Relaxed structures from a DFT study of the aqueous equilibrium [Cu(OH)(H2O)5]²⁺ ⇌ [CuO(H2O)4]⁺ + H2O + H⁺

They can include metastable forms and fragments. Learned potentials proposed many of the starting structures.

A dissolved species (1 Cu, 11 H and 6 O atoms, charge +2, singlet), relaxed in B3LYP-D4 in a continuum of water:
18
pbc="F F F"
Cu 0.076 0.144 0.101
O -0.397 -1.548 -0.68
O 0.872 -0.805 1.602
O 0.55 1.691 0.853
O 2.118 0.004 -0.997
O -1.945 0.267 1.182
O -0.702 1.128 -1.387
H -1.237 -1.513 -1.179
H 0.283 -1.846 -1.314
H 1.281 -0.164 2.215
H 0.193 -1.279 2.122
H -0.174 1.909 1.474
H 2.62 -0.808 -0.826
H 2.072 0.068 -1.965
H -2.692 0.309 0.563
H -2.128 -0.503 1.745
H -0.293 0.868 -2.237
H -0.497 2.077 -1.272

A dissolved species (1 Cu, 9 H and 5 O atoms, charge +2, singlet), relaxed in B3LYP-D4 in a continuum of water:
15
pbc="F F F"
Cu 0.119 0.463 0.326
O -0.806 0.45 1.853
O 1.177 0.705 -1.261
O -0.884 -1.372 -0.459
O 1.556 -0.398 1.23
O -1.132 1.737 -0.352
H 1.255 -0.722 2.103
H -1.365 -0.354 1.827
H -1.365 1.567 -1.287
H -0.291 -2.113 -0.666
H 1.086 -0.051 -1.874
H -1.966 1.708 0.158
H 1.896 -1.175 0.742
H -1.413 -1.237 -1.262
H 2.134 0.793 -1.079

A dissolved species (1 Cu, 9 H and 5 O atoms, charge +2, singlet), relaxed in B3LYP-D4 in a continuum of water:
15
pbc="F F F"
Cu 0.553 0.128 0.056
O 0.829 1.889 0.162
O -1.634 0.315 -0.331
O 0.464 0.056 1.957
O 1.141 0.206 -1.76
O 0.504 -1.79 -0.076
H -0.051 2.313 0.093
H -1.933 -0.033 -1.187
H -2.208 -0.108 0.329
H 0.435 0.962 2.327
H -0.341 -0.402 2.274
H 0.559 -0.304 -2.36
H 1.135 1.13 -2.081
H 0.962 -2.235 0.664
H -0.413 -2.128 -0.068

A dissolved species (1 Cu, 11 H and 6 O atoms, charge +2, triplet), relaxed in B3LYP-D4 in a continuum of water:
18
pbc="F F F"
Cu -0.044 -0.201 0.077
O 1.599 0.38 1.075
O 1.15 -1.27 -1.124
O -1.603 -0.846 -1.009
O -1.275 0.783 1.329
O -0.202 -1.811 1.275
O 0.051 1.534 -1.175
H 1.658 -0.074 1.936
H 1.601 1.333 1.275
H 0.774 -1.373 -2.017
H 2.02 -0.847 -1.242
H -2.285 -0.16 -1.123
H -2.045 -1.586 -0.554
H -0.791 1.359 1.95
H -1.894 1.37 0.859
H 0.37 -2.508 0.899
H 0.079 2.371 -0.683
H 0.836 1.547 -1.748

A dissolved species (1 Cu, 9 H and 5 O atoms, charge +2, triplet), relaxed in B3LYP-D4 in a continuum of water:
15
pbc="F F F"
Cu 0.052 -0.027 -0.035
O -0.787 -0.659 -1.731
O 1.058 0.685 1.533
O 1.079 -1.731 0.092
O -0.832 1.745 -0.268
O -1.641 -0.914 1.239
H -1.376 -0.022 -2.172
H -0.613 2.205 -1.098
H -2.208 -0.222 1.651
H 1.551 1.507 1.365
H 2.043 -1.639 -0.007
H 0.81 -2.422 -0.538
H -0.669 2.387 0.446
H -0.159 -0.96 -2.412
H 1.694 0.068 1.936

A dissolved species (1 Cu, 11 H and 6 O atoms, charge +2, triplet), relaxed in B3LYP-D4 in a continuum of water:
18
pbc="F F F"
Cu -0.062 0.097 -0.195
O 1.793 -0.489 -0.713
O 0.351 -0.266 2.023
O -0.532 0.555 -2.517
O -1.937 0.722 0.186
O -0.774 -1.765 -0.539
O 0.622 1.995 -0.051
H 2.067 -1.338 -0.324
H 2.485 0.15 -0.468
H 0.986 -0.974 2.215
H -0.433 -0.483 2.552
H 0.21 0.254 -3.089
H -2.578 -0.005 0.275
H -2.025 1.252 0.997
H -0.799 -2.316 0.263
H -0.26 -2.275 -1.189
H -0.041 2.672 -0.271
H 0.929 2.213 0.847

A dissolved species (1 Cu, 9 H and 5 O atoms, charge +2, triplet), relaxed in B3LYP-D4 in a continuum of water:
15
pbc="F F F"
Cu -0.007 0.006 -0.059
O -0.839 0.558 2.012
O 1.359 1.454 -0.054
O -1.307 -1.498 -0.236
O 1.356 -1.276 0.632
O -1.315 1.223 -0.948
H 1.058 -2.2 0.705
H -0.324 0.15 2.746
H -1.53 0.983 -1.866
H -2.204 -1.226 -0.5
H 1.398 1.983 -0.87
H -1.068 2.164 -0.968
H 2.193 -1.303 0.135
H -1.044 -2.195 -0.863
H 2.273 1.178 0.135

A dissolved species (1 Cu, 11 H and 6 O atoms, charge +2, triplet), relaxed in B3LYP-D4 in a continuum of water:
18
pbc="F F F"
Cu 0.106 0.174 -0.072
O 0.81 -0.468 -1.859
O -1.692 0.464 -0.928
O 0.762 2.402 -0.75
O -0.435 -1.954 0.542
O 1.941 0.002 0.732
O -0.542 1.035 1.642
H 0.732 -1.432 -1.968
H 1.751 -0.266 -2.002
H -2.443 0.267 -0.342
H -1.833 -0.073 -1.727
H 0.084 2.807 -1.338
H -0.013 -2.264 1.36
H -1.382 -2.118 0.671
H 1.953 0.14 1.695
H 2.358 -0.864 0.583
H -0.961 0.407 2.256
H -1.197 1.741 1.503

A dissolved species (1 Cu, 9 H and 5 O atoms, charge +2, triplet), relaxed in B3LYP-D4 in a continuum of water:
15
pbc="F F F"
Cu -0.045 0.028 -0.039
O -0.786 -1.65 -0.817
O -1.884 0.595 0.485
O 0.245 -0.966 2.014
O 1.756 -0.442 -0.756
O 0.662 1.785 0.581
H -0.148 -2.22 -1.281
H -1.533 -1.525 -1.43
H -2.217 1.386 0.026
H -2.573 -0.085 0.38
H 1.179 -1.222 2.197
H 1.792 -0.567 -1.721
H 2.461 0.195 -0.543
H 1.084 2.327 -0.108
H 0.007 2.361 1.013

A dissolved species (1 Cu, 9 H and 5 O atoms, charge +2, triplet), relaxed in B3LYP-D4 in a continuum of water:
15
pbc="F F F"
Cu -0.154 -0.268 0.255
O -1.644 1.029 0.569
O 1.295 -1.636 0.203
O -1.461 -1.742 0.179
O -0.117 0.182 -1.878
O 1.168 1.045 0.98
H -2.389 -1.417 0.278
H 0.993 -2.561 0.251
H 0.907 1.976 0.864
H 0.141 1.098 -2.074
H -1.736 1.682 -0.148
H 1.976 -1.541 0.893
H 0.511 -0.368 -2.375
H -1.558 1.546 1.389
H 2.068 0.973 0.614

A dissolved species (1 Cu, 9 H and 5 O atoms, charge +2, triplet), relaxed in B3LYP-D4 in a continuum of water:
15
pbc="F F F"
Cu -0.154 -0.264 0.253
O -1.64 1.035 0.575
O 1.299 -1.628 0.198
O -1.463 -1.734 0.168
O -0.11 0.202 -1.874
O 1.171 1.038 0.993
H -2.39 -1.41 0.274
H 0.994 -2.551 0.144
H 0.912 1.97 0.885
H 0.195 1.106 -2.061
H -1.737 1.686 -0.142
H 1.917 -1.595 0.95
H 0.486 -0.374 -2.38
H -1.547 1.554 1.394
H 2.068 0.966 0.622
